Relaxed structures from a DFT study of the aqueous cleavage of the Si-O bond of Si(OH)3-OAl(OH)3⁻ (a cluster model of a silicate of Al) by F⁻; 3 further explicit waters

They can include metastable forms and fragments. Learned potentials proposed many of the starting structures.

The reactants' complex (1 Al, 1 F, 12 H, 10 O and 1 Si atoms, charge -2, singlet), relaxed in B3LYP-D4 in a continuum of water:
25
pbc="F F F"
O -0.495 0.768 2.482
Al -0.367 -0.754 1.579
O 1.317 -1.131 1.136
O -1.073 -2.02 2.578
O -1.199 -0.526 0.065
Si -1.783 0.315 -1.168
O -3.37 -0.045 -1.477
O -1.718 1.932 -0.863
O -1.074 -0.066 -2.589
F 1.451 -0.053 -2.704
O 1.662 -2.34 -1.345
O 2.235 0.974 -0.418
O 0.358 2.645 0.712
H -0.107 0.794 3.367
H 1.909 -1.436 1.837
H -0.965 -2.932 2.276
H -4.003 0.141 -0.77
H -0.961 2.249 -0.299
H -0.065 -0.048 -2.638
H 1.604 -1.531 -1.909
H 1.542 -1.987 -0.433
H 1.994 0.227 0.181
H 1.954 0.648 -1.315
H 1.076 2.133 0.263
H 0.079 2.044 1.451

The products' complex (1 Al, 1 F, 12 H, 10 O and 1 Si atoms, charge -2, singlet), relaxed in B3LYP-D4 in a continuum of water:
25
pbc="F F F"
O -2.368 -0.039 1.557
Al -1.361 1.18 0.74
O 0.192 1.172 1.587
O -1.931 2.839 0.892
O -1.256 0.795 -0.991
Si 2.202 0.818 -1.201
O 2.36 1.768 0.138
O 2.052 -0.729 -0.9
O 1.04 1.439 -2.193
F 3.575 1.147 -2.019
O 1.434 -1.4 1.64
O -1.141 -2.456 1.087
O -0.248 -1.835 -1.461
H -3.278 -0.125 1.243
H 0.565 0.286 1.774
H -2.647 3.12 0.307
H -1.122 -0.15 -1.201
H 0.672 -1.438 -1.307
H 0.125 1.29 -1.819
H 1.574 1.664 0.747
H 1.706 -1.171 0.707
H -1.627 -1.616 1.287
H 0.574 -1.862 1.532
H -0.896 -2.364 0.139
H -0.198 -2.335 -2.288

An intermediate (1 Al, 1 F, 12 H, 10 O and 1 Si atoms, charge -2, singlet), relaxed in B3LYP-D4 in a continuum of water:
25
pbc="F F F"
O -0.303 0.182 -2.132
Al 0.861 -0.677 -1.094
O 0.442 -2.399 -1.214
O 2.525 -0.303 -1.588
O 0.766 -0.262 0.581
Si -0.072 0.45 1.783
O 0.622 0.641 3.309
O -0.943 -0.931 2.352
O -1.501 1.288 1.381
F 0.783 2.091 1.375
O -2.703 0.105 -0.833
O 2.826 2.189 -0.382
O -1.998 -2.47 0.068
H -0.09 1.102 -2.341
H 0.403 -2.785 -2.099
H 2.733 -0.354 -2.53
H 1.173 1.435 3.344
H -1.3 -1.473 1.625
H -1.302 2.18 1.06
H -2.407 0.542 -0.002
H -1.886 0.15 -1.394
H 2.792 1.327 -0.858
H 2.08 2.134 0.259
H -1.132 -2.54 -0.404
H -2.367 -1.621 -0.268

An intermediate (1 Al, 1 F, 12 H, 10 O and 1 Si atoms, charge -2, singlet), relaxed in B3LYP-D4 in a continuum of water:
25
pbc="F F F"
O -1.161 2.389 0.453
Al -0.618 0.984 1.374
O -2.037 0.153 1.987
O 0.589 1.351 2.608
O 0.29 -0.061 0.233
Si 2.033 -0.064 -0.452
O 2.009 -1.732 -0.577
O 1.552 0.862 -1.763
O 2.613 0.666 0.932
F 3.633 -0.071 -1.084
O -1.425 -1.143 -1.259
O -0.332 -3.266 -0.209
O -1.227 1.411 -2.134
H -1.92 2.886 0.786
H -1.894 -0.604 2.571
H 0.612 2.242 2.984
H -0.418 -0.538 -0.397
H 0.598 1.079 -1.828
H 1.949 0.922 1.615
H 1.187 -2.206 -0.333
H -2.276 -1.086 -0.801
H -0.825 -2.51 -0.672
H -0.262 -3.971 -0.869
H -1.376 0.45 -1.907
H -1.295 1.859 -1.257

An intermediate (1 Al, 1 F, 12 H, 10 O and 1 Si atoms, charge -2, singlet), relaxed in B3LYP-D4 in a continuum of water:
25
pbc="F F F"
O -1.382 3.112 0.413
Al -1.483 1.502 1.118
O -3.125 1.217 1.688
O -0.399 1.191 2.48
O -1.048 0.307 -0.155
Si 0.63 0.213 -1.245
O 0.975 -1.223 -0.6
O -0.364 0.334 -2.596
O 0.999 1.639 -0.428
F 2.016 0.356 -2.247
O -1.164 -2.506 0.099
O 1.344 -0.931 2.081
O 3.034 -2.634 -1.337
H -0.559 3.204 -0.09
H -3.846 1.46 1.093
H -0.719 1.391 3.369
H -1.355 -0.608 0.009
H -1.3 0.371 -2.354
H 1.821 2.044 -0.739
H -0.279 -2.112 -0.208
H -1.541 -2.931 -0.685
H 0.729 -0.187 2.285
H 1.237 -1.059 1.101
H 3.534 -2.102 -1.971
H 2.245 -2.05 -1.079
